Relaxed structures from a DFT study of an adlayer of CH on Ni/Si-terminated NiSi(010) (axes b < a < c)

They can include metastable forms and reference structures, such as a clean host or a free molecule. Learned potentials proposed many of the starting structures, and made any amorphous part.

A slab (CHNi40Si40), relaxed in rev-vdW-DF2 with the first 32 atoms held:
82
Lattice="11.2008 0 0 -5.6004 10.3126 0 0 0 22.5" pbc="T T F"
Ni 1.742 0.04 6
Ni 7.342 0.04 6
Si -0.473 0.931 6
Si 5.128 0.931 6
Ni 1.058 2.618 6
Ni 6.659 2.618 6
Si 3.273 3.509 6
Si 8.873 3.509 6
Ni 1.742 5.196 6
Ni 7.343 5.196 6
Si -0.473 6.087 6
Si 5.128 6.087 6
Ni 1.058 7.774 6
Ni 6.659 7.774 6
Si -2.328 8.666 6
Si 3.273 8.666 6
Si 2.328 1.647 7.682
Si 7.928 1.647 7.682
Ni -1.058 2.538 7.682
Ni 4.542 2.538 7.682
Si 0.473 4.225 7.682
Si 6.073 4.225 7.682
Ni -1.742 5.117 7.682
Ni 3.858 5.117 7.682
Si -3.273 6.803 7.682
Si 2.328 6.803 7.682
Ni -1.058 7.695 7.682
Ni 4.542 7.695 7.682
Si 0.473 9.382 7.682
Si 6.073 9.382 7.682
Ni -1.742 10.273 7.682
Ni 3.858 10.273 7.682
Si 5.158 0.91 9.333
Ni 6.668 2.632 9.347
Si 3.248 3.537 9.322
Ni 7.349 5.216 9.339
Si -0.474 6.09 9.35
Ni 1.057 7.774 9.34
Ni 7.349 0.045 9.376
Ni 1.74 0.052 9.369
Si -0.477 0.944 9.37
Ni 1.062 2.631 9.391
Si 8.868 3.523 9.352
Ni 1.738 5.21 9.371
Si 5.123 6.098 9.362
Ni 6.647 7.789 9.352
Si -2.344 8.674 9.351
Si 3.267 8.672 9.355
Ni 4.556 2.547 10.866
Si 2.409 1.653 11.034
Ni -1.089 2.555 11.044
Si 0.443 4.243 11.046
Si 6.073 4.253 11.009
Ni -1.739 5.127 11.043
Si -3.281 6.797 11.039
Ni -1.085 7.682 11.014
Ni 4.505 7.703 11.041
Si 0.451 9.343 11.015
Si 6.047 9.367 11.034
Ni -1.702 10.273 11.044
Si 7.909 1.661 11.06
Ni 3.883 5.11 11.058
Si 2.325 6.791 11.055
Ni 3.848 10.289 11.057
Ni 1.756 0.063 12.536
Ni 1.104 2.662 12.51
Ni 7.248 0.08 12.559
Si -0.347 0.94 12.625
Ni 6.555 2.668 12.573
Si 8.701 3.492 12.643
Ni 1.773 5.189 12.586
Ni 7.305 5.259 12.598
Ni 1.044 7.804 12.593
Ni 6.653 7.811 12.584
Si 3.289 3.418 12.725
Si -0.374 6.05 12.683
Si 5.174 6.088 12.688
Si -2.407 8.622 12.666
Si 3.153 8.673 12.671
Si 5.088 0.872 12.796
C 4.691 2.495 13.576
H 5.032 2.781 14.583

A slab (C4H4Ni40Si40), relaxed in rev-vdW-DF2 with the first 32 atoms held:
88
Lattice="11.2008 0 0 -5.6004 10.3126 0 0 0 22.5" pbc="T T F"
Ni 1.742 0.04 6
Ni 7.342 0.04 6
Si -0.473 0.931 6
Si 5.128 0.931 6
Ni 1.058 2.618 6
Ni 6.659 2.618 6
Si 3.273 3.509 6
Si 8.873 3.509 6
Ni 1.742 5.196 6
Ni 7.343 5.196 6
Si -0.473 6.087 6
Si 5.128 6.087 6
Ni 1.058 7.774 6
Ni 6.659 7.774 6
Si -2.328 8.666 6
Si 3.273 8.666 6
Si 2.328 1.647 7.682
Si 7.928 1.647 7.682
Ni -1.058 2.538 7.682
Ni 4.542 2.538 7.682
Si 0.473 4.225 7.682
Si 6.073 4.225 7.682
Ni -1.742 5.117 7.682
Ni 3.858 5.117 7.682
Si -3.273 6.803 7.682
Si 2.328 6.803 7.682
Ni -1.058 7.695 7.682
Ni 4.542 7.695 7.682
Si 0.473 9.382 7.682
Si 6.073 9.382 7.682
Ni -1.742 10.273 7.682
Ni 3.858 10.273 7.682
Ni 1.744 0.051 9.376
Ni 7.344 0.051 9.376
Si -0.498 0.951 9.367
Si 5.103 0.951 9.367
Ni 1.055 2.62 9.351
Ni 6.656 2.62 9.352
Si 3.276 3.522 9.361
Si 8.876 3.522 9.361
Ni 1.744 5.207 9.375
Ni 7.344 5.207 9.376
Si -0.498 6.108 9.367
Si 5.103 6.108 9.367
Ni 1.056 7.777 9.351
Ni 6.656 7.777 9.351
Si -2.325 8.678 9.361
Si 3.276 8.678 9.361
Si 2.342 1.659 11.027
Si 7.943 1.659 11.027
Ni -1.077 2.54 11.035
Ni 4.523 2.54 11.035
Si 0.432 4.232 10.961
Si 6.032 4.232 10.962
Si -3.258 6.816 11.027
Si 2.342 6.815 11.027
Ni -1.077 7.696 11.035
Ni 4.523 7.696 11.035
Si 0.432 9.388 10.962
Si 6.032 9.388 10.962
Ni -1.746 5.115 11.101
Ni 3.854 5.115 11.101
Ni -1.746 10.271 11.101
Ni 3.855 10.271 11.101
Ni 1.66 0.081 12.538
Ni 7.26 0.081 12.538
Ni 1.025 2.66 12.52
Ni 6.626 2.661 12.52
Ni 1.659 5.237 12.538
Ni 7.26 5.237 12.538
Ni 1.025 7.816 12.521
Ni 6.626 7.817 12.521
Si 3.131 3.465 12.707
Si 8.732 3.466 12.706
Si -2.469 8.622 12.706
Si 3.131 8.622 12.706
Si 5.107 0.837 12.805
Si 10.707 0.836 12.806
Si -0.494 5.993 12.805
Si 5.106 5.993 12.806
C -0.966 2.531 13.331
C 4.635 2.53 13.331
C -0.966 7.687 13.332
C 4.634 7.687 13.332
H -0.308 3.118 14.02
H 5.294 3.117 14.021
H -0.309 8.273 14.023
H 5.292 8.273 14.021

A slab (C4H4Ni40Si40), relaxed in rev-vdW-DF2 with the first 32 atoms held:
88
Lattice="11.2008 0 0 -5.6004 10.3126 0 0 0 22.5" pbc="T T F"
Ni 1.742 0.04 6
Ni 7.342 0.04 6
Si -0.473 0.931 6
Si 5.128 0.931 6
Ni 1.058 2.618 6
Ni 6.659 2.618 6
Si 3.273 3.509 6
Si 8.873 3.509 6
Ni 1.742 5.196 6
Ni 7.343 5.196 6
Si -0.473 6.087 6
Si 5.128 6.087 6
Ni 1.058 7.774 6
Ni 6.659 7.774 6
Si -2.328 8.666 6
Si 3.273 8.666 6
Si 2.328 1.647 7.682
Si 7.928 1.647 7.682
Ni -1.058 2.538 7.682
Ni 4.542 2.538 7.682
Si 0.473 4.225 7.682
Si 6.073 4.225 7.682
Ni -1.742 5.117 7.682
Ni 3.858 5.117 7.682
Si -3.273 6.803 7.682
Si 2.328 6.803 7.682
Ni -1.058 7.695 7.682
Ni 4.542 7.695 7.682
Si 0.473 9.382 7.682
Si 6.073 9.382 7.682
Ni -1.742 10.273 7.682
Ni 3.858 10.273 7.682
Ni 1.744 0.051 9.376
Ni 7.344 0.051 9.376
Si -0.497 0.951 9.367
Si 5.103 0.951 9.368
Ni 1.055 2.62 9.351
Ni 6.656 2.62 9.351
Si 3.275 3.522 9.361
Si 8.876 3.522 9.361
Ni 1.744 5.207 9.375
Ni 7.345 5.207 9.376
Si -0.497 6.107 9.368
Si 5.103 6.107 9.367
Ni 1.055 7.777 9.351
Ni 6.656 7.777 9.352
Si -2.325 8.678 9.361
Si 3.275 8.678 9.36
Si 2.342 1.659 11.027
Si 7.942 1.66 11.027
Ni -1.078 2.541 11.033
Ni 4.523 2.541 11.035
Si 0.433 4.231 10.962
Si 6.034 4.231 10.963
Si -3.259 6.816 11.027
Si 2.341 6.816 11.027
Ni -1.077 7.697 11.035
Ni 4.523 7.697 11.034
Si 0.433 9.388 10.962
Si 6.032 9.388 10.962
Ni -1.744 5.115 11.103
Ni 3.856 5.115 11.102
Ni -1.746 10.27 11.101
Ni 3.854 10.27 11.1
Ni 1.66 0.08 12.537
Ni 7.261 0.08 12.538
Ni 1.025 2.66 12.522
Ni 6.625 2.659 12.522
Ni 1.661 5.237 12.539
Ni 7.26 5.237 12.538
Ni 1.024 7.815 12.522
Ni 6.624 7.816 12.521
Si 3.132 3.465 12.708
Si 8.732 3.464 12.708
Si -2.47 8.62 12.706
Si 3.13 8.62 12.705
Si 5.108 0.835 12.805
Si 10.708 0.837 12.802
Si -0.492 5.992 12.808
Si 5.108 5.992 12.806
C -0.968 2.527 13.334
C 4.633 2.528 13.334
C -0.967 7.685 13.332
C 4.632 7.685 13.333
H -0.313 3.109 14.03
H 5.286 3.112 14.029
H -0.317 8.271 14.029
H 5.281 8.272 14.028

A slab (C4H4Ni40Si40), relaxed in rev-vdW-DF2 with the first 32 atoms held:
88
Lattice="11.2008 0 0 -5.6004 10.3126 0 0 0 22.5" pbc="T T F"
Ni 1.742 0.04 6
Ni 7.342 0.04 6
Si -0.473 0.931 6
Si 5.128 0.931 6
Ni 1.058 2.618 6
Ni 6.659 2.618 6
Si 3.273 3.509 6
Si 8.873 3.509 6
Ni 1.742 5.196 6
Ni 7.343 5.196 6
Si -0.473 6.087 6
Si 5.128 6.087 6
Ni 1.058 7.774 6
Ni 6.659 7.774 6
Si -2.328 8.666 6
Si 3.273 8.666 6
Si 2.328 1.647 7.682
Si 7.928 1.647 7.682
Ni -1.058 2.538 7.682
Ni 4.542 2.538 7.682
Si 0.473 4.225 7.682
Si 6.073 4.225 7.682
Ni -1.742 5.117 7.682
Ni 3.858 5.117 7.682
Si -3.273 6.803 7.682
Si 2.328 6.803 7.682
Ni -1.058 7.695 7.682
Ni 4.542 7.695 7.682
Si 0.473 9.382 7.682
Si 6.073 9.382 7.682
Ni -1.742 10.273 7.682
Ni 3.858 10.273 7.682
Ni 1.744 0.051 9.375
Ni 7.344 0.051 9.375
Si -0.498 0.951 9.368
Si 5.103 0.952 9.368
Ni 1.055 2.62 9.351
Ni 6.656 2.62 9.351
Si 3.275 3.522 9.361
Si 8.876 3.522 9.361
Ni 1.744 5.207 9.375
Ni 7.344 5.207 9.375
Si -0.498 6.108 9.368
Si 5.103 6.108 9.368
Ni 1.055 7.777 9.351
Ni 6.656 7.777 9.351
Si -2.325 8.678 9.361
Si 3.276 8.678 9.361
Si 2.341 1.66 11.027
Si 7.941 1.659 11.027
Ni -1.077 2.541 11.034
Ni 4.523 2.541 11.035
Si 0.432 4.232 10.962
Si 6.033 4.232 10.962
Si -3.26 6.816 11.027
Si 2.341 6.816 11.026
Ni -1.077 7.697 11.034
Ni 4.523 7.697 11.034
Si 0.432 9.389 10.962
Si 6.033 9.388 10.962
Ni -1.746 5.115 11.101
Ni 3.854 5.115 11.101
Ni -1.746 10.272 11.101
Ni 3.854 10.271 11.102
Ni 1.661 0.08 12.537
Ni 7.26 0.081 12.537
Ni 1.023 2.659 12.521
Ni 6.624 2.66 12.521
Ni 1.659 5.237 12.537
Ni 7.26 5.237 12.537
Ni 1.024 7.816 12.521
Ni 6.623 7.816 12.522
Si 3.129 3.464 12.706
Si 8.73 3.464 12.706
Si -2.471 8.62 12.706
Si 3.13 8.621 12.707
Si 5.106 0.835 12.806
Si 10.708 0.836 12.805
Si -0.494 5.992 12.805
Si 5.107 5.992 12.806
C -0.968 2.529 13.332
C 4.632 2.529 13.329
C -0.968 7.686 13.33
C 4.633 7.685 13.331
H -0.318 3.115 14.028
H 5.283 3.115 14.026
H -0.318 8.271 14.027
H 5.284 8.271 14.028

A slab (C4H4Ni40Si40), relaxed in rev-vdW-DF2 with the first 32 atoms held:
88
Lattice="11.2008 0 0 -5.6004 10.3126 0 0 0 22.5" pbc="T T F"
Ni 1.742 0.04 6
Ni 7.342 0.04 6
Si -0.473 0.931 6
Si 5.128 0.931 6
Ni 1.058 2.618 6
Ni 6.659 2.618 6
Si 3.273 3.509 6
Si 8.873 3.509 6
Ni 1.742 5.196 6
Ni 7.343 5.196 6
Si -0.473 6.087 6
Si 5.128 6.087 6
Ni 1.058 7.774 6
Ni 6.659 7.774 6
Si -2.328 8.666 6
Si 3.273 8.666 6
Si 2.328 1.647 7.682
Si 7.928 1.647 7.682
Ni -1.058 2.538 7.682
Ni 4.542 2.538 7.682
Si 0.473 4.225 7.682
Si 6.073 4.225 7.682
Ni -1.742 5.117 7.682
Ni 3.858 5.117 7.682
Si -3.273 6.803 7.682
Si 2.328 6.803 7.682
Ni -1.058 7.695 7.682
Ni 4.542 7.695 7.682
Si 0.473 9.382 7.682
Si 6.073 9.382 7.682
Ni -1.742 10.273 7.682
Ni 3.858 10.273 7.682
Ni 1.744 0.051 9.375
Ni 7.344 0.051 9.375
Si -0.498 0.951 9.368
Si 5.103 0.951 9.368
Ni 1.055 2.62 9.351
Ni 6.656 2.62 9.351
Si 3.275 3.522 9.361
Si 8.876 3.522 9.361
Ni 1.744 5.207 9.375
Ni 7.344 5.207 9.375
Si -0.498 6.107 9.368
Si 5.103 6.107 9.368
Ni 1.055 7.777 9.351
Ni 6.656 7.777 9.351
Si -2.325 8.678 9.361
Si 3.276 8.678 9.361
Si 2.341 1.659 11.027
Si 7.941 1.659 11.027
Ni -1.077 2.541 11.034
Ni 4.523 2.541 11.035
Si 0.432 4.232 10.962
Si 6.033 4.232 10.962
Si -3.26 6.815 11.027
Si 2.341 6.815 11.027
Ni -1.077 7.697 11.035
Ni 4.523 7.697 11.035
Si 0.432 9.388 10.962
Si 6.032 9.388 10.962
Ni -1.746 5.115 11.102
Ni 3.854 5.115 11.102
Ni -1.746 10.271 11.101
Ni 3.854 10.271 11.102
Ni 1.66 0.08 12.537
Ni 7.26 0.08 12.537
Ni 1.023 2.659 12.521
Ni 6.624 2.659 12.521
Ni 1.66 5.236 12.537
Ni 7.261 5.236 12.537
Ni 1.023 7.815 12.521
Ni 6.624 7.815 12.521
Si 3.129 3.463 12.706
Si 8.73 3.463 12.706
Si -2.471 8.62 12.706
Si 3.129 8.62 12.706
Si 5.107 0.835 12.806
Si 10.707 0.836 12.806
Si -0.494 5.992 12.806
Si 5.107 5.992 12.806
C -0.969 2.528 13.332
C 4.632 2.528 13.332
C -0.969 7.684 13.332
C 4.632 7.684 13.332
H -0.319 3.114 14.029
H 5.281 3.113 14.029
H -0.319 8.27 14.028
H 5.282 8.271 14.028

A slab (C6H6Ni40Si40), relaxed in rev-vdW-DF2 with the first 32 atoms held:
92
Lattice="11.2008 0 0 -5.6004 10.3126 0 0 0 22.5" pbc="T T F"
Ni 1.742 0.04 6
Ni 7.342 0.04 6
Si -0.473 0.931 6
Si 5.128 0.931 6
Ni 1.058 2.618 6
Ni 6.659 2.618 6
Si 3.273 3.509 6
Si 8.873 3.509 6
Ni 1.742 5.196 6
Ni 7.343 5.196 6
Si -0.473 6.087 6
Si 5.128 6.087 6
Ni 1.058 7.774 6
Ni 6.659 7.774 6
Si -2.328 8.666 6
Si 3.273 8.666 6
Si 2.328 1.647 7.682
Si 7.928 1.647 7.682
Ni -1.058 2.538 7.682
Ni 4.542 2.538 7.682
Si 0.473 4.225 7.682
Si 6.073 4.225 7.682
Ni -1.742 5.117 7.682
Ni 3.858 5.117 7.682
Si -3.273 6.803 7.682
Si 2.328 6.803 7.682
Ni -1.058 7.695 7.682
Ni 4.542 7.695 7.682
Si 0.473 9.382 7.682
Si 6.073 9.382 7.682
Ni -1.742 10.273 7.682
Ni 3.858 10.273 7.682
Ni 1.042 7.756 9.325
Ni 6.643 7.756 9.325
Si -2.33 8.664 9.349
Si 3.27 8.664 9.348
Ni 1.761 0.059 9.365
Ni 7.361 0.059 9.364
Si -0.476 0.983 9.362
Si 5.124 0.983 9.363
Ni 1.072 2.644 9.372
Ni 6.672 2.644 9.373
Si 3.306 3.547 9.4
Si 8.907 3.548 9.4
Ni 1.723 5.192 9.358
Ni 7.324 5.192 9.358
Si -0.521 6.077 9.391
Si 5.08 6.077 9.391
Si 0.436 9.365 10.915
Si 6.037 9.364 10.915
Si 2.378 1.697 11.01
Si 7.979 1.696 11.009
Si 0.425 4.272 11.023
Si 6.025 4.273 11.023
Si -3.272 6.799 10.991
Si 2.328 6.799 10.991
Ni -1.066 7.682 11.01
Ni 4.534 7.681 11.01
Ni -1.731 10.276 11.038
Ni 3.869 10.276 11.037
Ni -1.059 2.55 11.103
Ni 4.54 2.551 11.105
Ni -1.774 5.11 11.121
Ni 3.827 5.11 11.121
Ni 1.728 0.057 12.447
Ni 7.329 0.057 12.448
Ni 1.077 2.641 12.547
Ni 6.678 2.641 12.544
Ni 1.062 7.826 12.5
Ni 6.663 7.826 12.501
Ni 1.617 5.256 12.595
Ni 7.218 5.256 12.596
Si -0.389 0.737 12.694
Si 5.212 0.739 12.694
Si -2.43 8.619 12.658
Si 3.17 8.619 12.658
Si 3.174 3.264 13.014
Si 8.775 3.265 13.013
Si -0.482 5.973 12.998
Si 5.118 5.972 12.997
C -2.032 5.02 13.298
C 3.568 5.019 13.302
C -0.901 7.752 13.261
C 4.701 7.751 13.259
C -0.895 2.305 13.418
C 4.704 2.305 13.421
H -2.683 5.684 13.937
H 2.92 5.683 13.943
H -0.252 8.433 13.871
H 5.352 8.433 13.866
H -0.254 2.855 14.148
H 5.344 2.855 14.152

A slab (C6H6Ni40Si40), relaxed in rev-vdW-DF2 with the first 32 atoms held:
92
Lattice="11.2008 0 0 -5.6004 10.3126 0 0 0 22.5" pbc="T T F"
Ni 1.742 0.04 6
Ni 7.342 0.04 6
Si -0.473 0.931 6
Si 5.128 0.931 6
Ni 1.058 2.618 6
Ni 6.659 2.618 6
Si 3.273 3.509 6
Si 8.873 3.509 6
Ni 1.742 5.196 6
Ni 7.343 5.196 6
Si -0.473 6.087 6
Si 5.128 6.087 6
Ni 1.058 7.774 6
Ni 6.659 7.774 6
Si -2.328 8.666 6
Si 3.273 8.666 6
Si 2.328 1.647 7.682
Si 7.928 1.647 7.682
Ni -1.058 2.538 7.682
Ni 4.542 2.538 7.682
Si 0.473 4.225 7.682
Si 6.073 4.225 7.682
Ni -1.742 5.117 7.682
Ni 3.858 5.117 7.682
Si -3.273 6.803 7.682
Si 2.328 6.803 7.682
Ni -1.058 7.695 7.682
Ni 4.542 7.695 7.682
Si 0.473 9.382 7.682
Si 6.073 9.382 7.682
Ni -1.742 10.273 7.682
Ni 3.858 10.273 7.682
Ni 1.748 0.068 9.347
Ni 1.747 5.192 9.344
Ni 7.334 5.173 9.341
Ni 6.64 7.774 9.318
Ni 7.339 0.051 9.393
Si -0.485 0.977 9.369
Si 5.1 0.976 9.396
Ni 1.075 2.637 9.36
Ni 6.675 2.622 9.367
Si 3.326 3.538 9.41
Si 8.901 3.51 9.382
Si -0.487 6.076 9.36
Si 5.094 6.086 9.385
Ni 1.042 7.78 9.369
Si -2.334 8.695 9.351
Si 3.282 8.685 9.362
Si -3.298 6.777 10.938
Si 2.364 1.702 11.008
Si 7.984 1.688 11.032
Si 0.445 4.247 10.994
Si 6.054 4.244 11.02
Ni -1.781 5.1 11.046
Si 2.38 6.803 10.971
Ni -1.097 7.668 11.026
Ni 4.56 7.703 11.025
Si 0.376 9.399 10.973
Si 6.075 9.395 10.951
Ni -1.047 2.547 11.097
Ni 4.561 2.535 11.125
Ni 3.873 5.114 11.1
Ni -1.75 10.287 11.079
Ni 3.876 10.282 11.074
Ni 7.311 0.035 12.474
Ni 1.732 0.08 12.522
Ni 1.696 5.236 12.519
Ni 1.047 7.804 12.451
Ni 6.678 7.806 12.495
Ni 1.107 2.667 12.567
Ni 6.751 2.656 12.58
Ni 7.253 5.262 12.583
Si -0.396 0.775 12.72
Si -0.39 6.044 12.686
Si -2.41 8.467 12.662
Si 3.165 8.611 12.681
Si 5.223 0.629 13.025
Si 3.22 3.279 13.01
Si 8.841 3.379 13
Si 5.139 5.973 12.982
C -1.927 5.158 13.25
C 4.717 7.753 13.244
C 4.806 2.379 13.3
C 3.589 5.032 13.322
C -0.857 2.377 13.41
C -1.923 10.011 13.434
H 5.382 8.449 13.823
H -2.593 5.839 13.851
H 5.423 3.051 13.956
H 2.953 5.689 13.971
H -0.201 2.928 14.13
H 3.054 0.234 14.185

A slab (C6H6Ni40Si40), relaxed in rev-vdW-DF2 with the first 32 atoms held:
92
Lattice="11.2008 0 0 -5.6004 10.3126 0 0 0 22.5" pbc="T T F"
Ni 1.742 0.04 6
Ni 7.342 0.04 6
Si -0.473 0.931 6
Si 5.128 0.931 6
Ni 1.058 2.618 6
Ni 6.659 2.618 6
Si 3.273 3.509 6
Si 8.873 3.509 6
Ni 1.742 5.196 6
Ni 7.343 5.196 6
Si -0.473 6.087 6
Si 5.128 6.087 6
Ni 1.058 7.774 6
Ni 6.659 7.774 6
Si -2.328 8.666 6
Si 3.273 8.666 6
Si 2.328 1.647 7.682
Si 7.928 1.647 7.682
Ni -1.058 2.538 7.682
Ni 4.542 2.538 7.682
Si 0.473 4.225 7.682
Si 6.073 4.225 7.682
Ni -1.742 5.117 7.682
Ni 3.858 5.117 7.682
Si -3.273 6.803 7.682
Si 2.328 6.803 7.682
Ni -1.058 7.695 7.682
Ni 4.542 7.695 7.682
Si 0.473 9.382 7.682
Si 6.073 9.382 7.682
Ni -1.742 10.273 7.682
Ni 3.858 10.273 7.682
Ni 1.76 0.049 9.334
Si -0.465 0.927 9.339
Ni 7.338 5.214 9.343
Ni 6.67 7.773 9.344
Ni 7.337 0.043 9.383
Si 5.089 0.952 9.394
Ni 1.054 2.633 9.352
Ni 6.657 2.619 9.352
Si 3.287 3.527 9.366
Si 8.864 3.55 9.35
Ni 1.734 5.199 9.38
Si -0.526 6.115 9.413
Si 5.113 6.1 9.362
Ni 1.05 7.773 9.355
Si -2.287 8.694 9.402
Si 3.268 8.665 9.355
Si 6.077 9.384 10.943
Si 2.332 1.671 11.003
Si 7.969 1.671 11.003
Ni -1.082 2.521 10.953
Si 0.395 4.245 10.975
Si 6.071 4.241 10.983
Si -3.26 6.821 11.013
Si 2.37 6.808 11.004
Ni 4.562 7.704 11.021
Si 0.404 9.393 10.989
Ni 4.549 2.559 11.051
Ni -1.769 5.09 11.12
Ni 3.865 5.113 11.084
Ni -1.085 7.69 11.1
Ni -1.744 10.293 11.103
Ni 3.859 10.266 11.056
Ni 1.691 0.064 12.512
Ni 7.26 0.08 12.523
Ni 6.704 2.637 12.539
Ni 0.979 2.655 12.537
Ni 1.69 5.206 12.511
Ni 1.067 7.777 12.494
Ni 7.245 5.247 12.576
Ni 6.687 7.839 12.553
Si -0.405 0.765 12.672
Si 3.129 3.453 12.69
Si 3.136 8.626 12.672
Si 5.118 6.018 12.756
Si 5.153 0.826 13.007
Si 8.864 3.146 12.969
Si -0.408 5.793 13.042
Si -2.389 8.441 12.985
C 4.696 2.607 13.249
C -2.014 4.912 13.26
C -0.811 7.544 13.332
C 4.643 7.7 13.298
C -2.011 10.198 13.298
C -0.872 2.21 13.633
H 5.349 3.319 13.821
H 2.93 0.545 13.928
H -2.647 5.543 13.948
H -0.212 8.208 14
H 5.302 8.291 13.985
H -0.424 2.576 14.569

A slab (C8H8Ni40Si40), relaxed in rev-vdW-DF2 with the first 32 atoms held:
96
Lattice="11.2008 0 0 -5.6004 10.3126 0 0 0 22.5" pbc="T T F"
Ni 1.742 0.04 6
Ni 7.342 0.04 6
Si -0.473 0.931 6
Si 5.128 0.931 6
Ni 1.058 2.618 6
Ni 6.659 2.618 6
Si 3.273 3.509 6
Si 8.873 3.509 6
Ni 1.742 5.196 6
Ni 7.343 5.196 6
Si -0.473 6.087 6
Si 5.128 6.087 6
Ni 1.058 7.774 6
Ni 6.659 7.774 6
Si -2.328 8.666 6
Si 3.273 8.666 6
Si 2.328 1.647 7.682
Si 7.928 1.647 7.682
Ni -1.058 2.538 7.682
Ni 4.542 2.538 7.682
Si 0.473 4.225 7.682
Si 6.073 4.225 7.682
Ni -1.742 5.117 7.682
Ni 3.858 5.117 7.682
Si -3.273 6.803 7.682
Si 2.328 6.803 7.682
Ni -1.058 7.695 7.682
Ni 4.542 7.695 7.682
Si 0.473 9.382 7.682
Si 6.073 9.382 7.682
Ni -1.742 10.273 7.682
Ni 3.858 10.273 7.682
Si 8.883 3.472 9.341
Ni 1.778 5.206 9.348
Ni 7.336 5.159 9.334
Si -0.426 6.09 9.321
Ni 6.605 7.796 9.323
Si -2.346 8.709 9.327
Ni 7.333 0.027 9.376
Ni 1.727 0.064 9.368
Si -0.492 0.951 9.391
Si 5.115 0.95 9.391
Ni 1.072 2.638 9.357
Ni 6.664 2.621 9.359
Si 3.327 3.539 9.406
Si 5.065 6.111 9.408
Ni 1.069 7.789 9.387
Si 3.337 8.708 9.416
Si -3.258 6.784 10.8
Ni -1.741 5.096 10.934
Si 7.969 1.639 10.989
Si 2.368 1.691 10.989
Ni -1.005 2.555 11.031
Si 0.464 4.305 11.007
Si 6.067 4.266 11.023
Si 2.383 6.833 11.004
Ni -1.112 7.668 11.008
Si 0.419 9.352 11.027
Si 6.071 9.437 11.047
Ni -1.757 10.271 11.039
Ni 4.56 2.533 11.092
Ni 3.88 5.118 11.142
Ni 4.568 7.709 11.146
Ni 3.88 10.283 11.116
Ni 6.75 7.687 12.446
Ni 7.285 0.018 12.542
Ni 6.717 2.645 12.512
Ni 1.126 2.684 12.547
Ni 1.739 0.119 12.591
Ni 1.72 5.263 12.568
Ni 7.431 5.276 12.636
Ni 1.081 7.702 12.612
Si 8.793 3.425 12.655
Si -2.367 8.456 12.744
Si -1.311 6.173 12.873
Si 5.169 0.595 12.96
Si -0.42 0.828 12.982
Si 3.239 3.209 12.994
Si 5.243 5.803 13.045
Si 3.218 8.428 13.02
C 4.842 2.345 13.284
C -0.855 2.614 13.254
C 3.646 4.941 13.321
C 4.824 7.555 13.344
C 3.612 10.195 13.3
C -1.938 10.006 13.507
C 0.348 6.101 13.586
C -2.929 6.877 13.652
H 8.565 0.55 13.931
H -0.217 3.319 13.85
H 5.434 2.976 13.993
H 3.052 5.608 13.988
H 5.423 8.24 13.981
H 3.122 0.166 14.35
H 0.534 6.053 14.673
H -3.114 6.922 14.734

A slab (C8H8Ni40Si40), relaxed in rev-vdW-DF2 with the first 32 atoms held:
96
Lattice="11.2008 0 0 -5.6004 10.3126 0 0 0 22.5" pbc="T T F"
Ni 1.742 0.04 6
Ni 7.342 0.04 6
Si -0.473 0.931 6
Si 5.128 0.931 6
Ni 1.058 2.618 6
Ni 6.659 2.618 6
Si 3.273 3.509 6
Si 8.873 3.509 6
Ni 1.742 5.196 6
Ni 7.343 5.196 6
Si -0.473 6.087 6
Si 5.128 6.087 6
Ni 1.058 7.774 6
Ni 6.659 7.774 6
Si -2.328 8.666 6
Si 3.273 8.666 6
Si 2.328 1.647 7.682
Si 7.928 1.647 7.682
Ni -1.058 2.538 7.682
Ni 4.542 2.538 7.682
Si 0.473 4.225 7.682
Si 6.073 4.225 7.682
Ni -1.742 5.117 7.682
Ni 3.858 5.117 7.682
Si -3.273 6.803 7.682
Si 2.328 6.803 7.682
Ni -1.058 7.695 7.682
Ni 4.542 7.695 7.682
Si 0.473 9.382 7.682
Si 6.073 9.382 7.682
Ni -1.742 10.273 7.682
Ni 3.858 10.273 7.682
Ni 1.74 0.04 9.345
Ni 7.341 0.04 9.345
Ni 1.059 2.624 9.344
Ni 6.66 2.624 9.344
Ni 1.74 5.196 9.345
Ni 7.341 5.196 9.346
Ni 1.059 7.78 9.344
Ni 6.66 7.78 9.344
Si -0.506 0.956 9.391
Si 5.094 0.957 9.391
Si 3.307 3.533 9.391
Si 8.908 3.532 9.391
Si -0.506 6.112 9.392
Si 5.094 6.112 9.392
Si -2.294 8.689 9.391
Si 3.308 8.689 9.391
Si 2.367 1.671 10.963
Si 7.967 1.671 10.963
Si 0.431 4.25 10.965
Si 6.031 4.251 10.965
Si -3.233 6.828 10.963
Si 2.367 6.828 10.963
Si 0.43 9.407 10.965
Si 6.031 9.407 10.965
Ni -1.043 2.535 11.086
Ni 4.557 2.535 11.086
Ni -1.757 5.117 11.087
Ni 3.844 5.116 11.087
Ni -1.043 7.692 11.086
Ni 4.557 7.692 11.087
Ni -1.757 10.273 11.086
Ni 3.844 10.273 11.086
Ni 1.681 0.044 12.526
Ni 7.281 0.044 12.526
Ni 1.117 2.622 12.522
Ni 6.717 2.623 12.522
Ni 1.681 5.2 12.527
Ni 7.281 5.2 12.526
Ni 1.117 7.779 12.521
Ni 6.718 7.779 12.522
Si 5.187 0.619 12.962
Si 10.787 0.618 12.962
Si 3.209 3.197 12.963
Si 8.81 3.197 12.962
Si -0.413 5.775 12.963
Si 5.188 5.776 12.964
Si -2.391 8.353 12.963
Si 3.209 8.354 12.963
C -0.777 2.368 13.278
C 4.824 2.369 13.277
C -2.026 4.947 13.274
C 3.576 4.947 13.274
C -0.776 7.525 13.278
C 4.824 7.525 13.278
C -2.026 10.102 13.275
C 3.574 10.104 13.275
H 2.973 0.435 13.966
H 8.573 0.437 13.964
H -0.179 3.015 13.967
H 5.422 3.017 13.967
H -2.629 5.594 13.963
H 2.973 5.593 13.963
H -0.178 8.172 13.967
H 5.42 8.173 13.968
